Relaxed crystal structures

HgIn2GeAs4 (I-42m), relaxed in r2SCAN:
{"group": "I-42m", "cell": {"a": 6.05, "c": 11.776}, "sites": [["Hg", "2a", 0, 0, 0], ["Ge", "2b", 0, 0, 0.5], ["In", "4d", 0, 0.5, 0.25], ["As", "8i", 0.2653, 0.2653, 0.1191]]}

HgIn2GeAs4 (I-42m), relaxed in HSEsol:
{"group": "I-42m", "cell": {"a": 5.978, "c": 11.688}, "sites": [["Hg", "2a", 0, 0, 0], ["Ge", "2b", 0, 0, 0.5], ["In", "4d", 0, 0.5, 0.25], ["As", "8i", 0.2646, 0.2646, 0.119]]}

AgGaGe2As4 (I-4), relaxed in r2SCAN:
{"group": "I-4", "cell": {"a": 5.769, "c": 11.319}, "sites": [["Ag", "2a", 0, 0, 0], ["Ga", "2c", 0, 0.5, 0.25], ["Ge", "2b", 0, 0, 0.5], ["Ge", "2d", 0, 0.5, 0.75], ["As", "8g", 0.2574, 0.2542, 0.125]]}

HgIn2GeAs4 (I-4), relaxed in r2SCAN:
{"group": "I-4", "cell": {"a": 5.995, "c": 12.002}, "sites": [["Hg", "2a", 0, 0, 0], ["Ge", "2c", 0, 0.5, 0.25], ["In", "2b", 0, 0, 0.5], ["In", "2d", 0, 0.5, 0.75], ["As", "8g", 0.2343, 0.2651, 0.1295]]}

HgIn2GeAs4 (Pmn21), relaxed in r2SCAN:
{"group": "Pmn2_1", "cell": {"a": 8.495, "b": 7.279, "c": 6.969}, "sites": [["In", "4b", 0.2524, 0.3287, 0], ["Hg", "2a", 0, 0.8455, -0.0003], ["Ge", "2a", 0, 0.1754, 0.4969], ["As", "4b", 0.2381, 0.3259, 0.3807], ["As", "2a", 0, 0.859, 0.3808], ["As", "2a", 0, 0.1791, 0.8481]]}
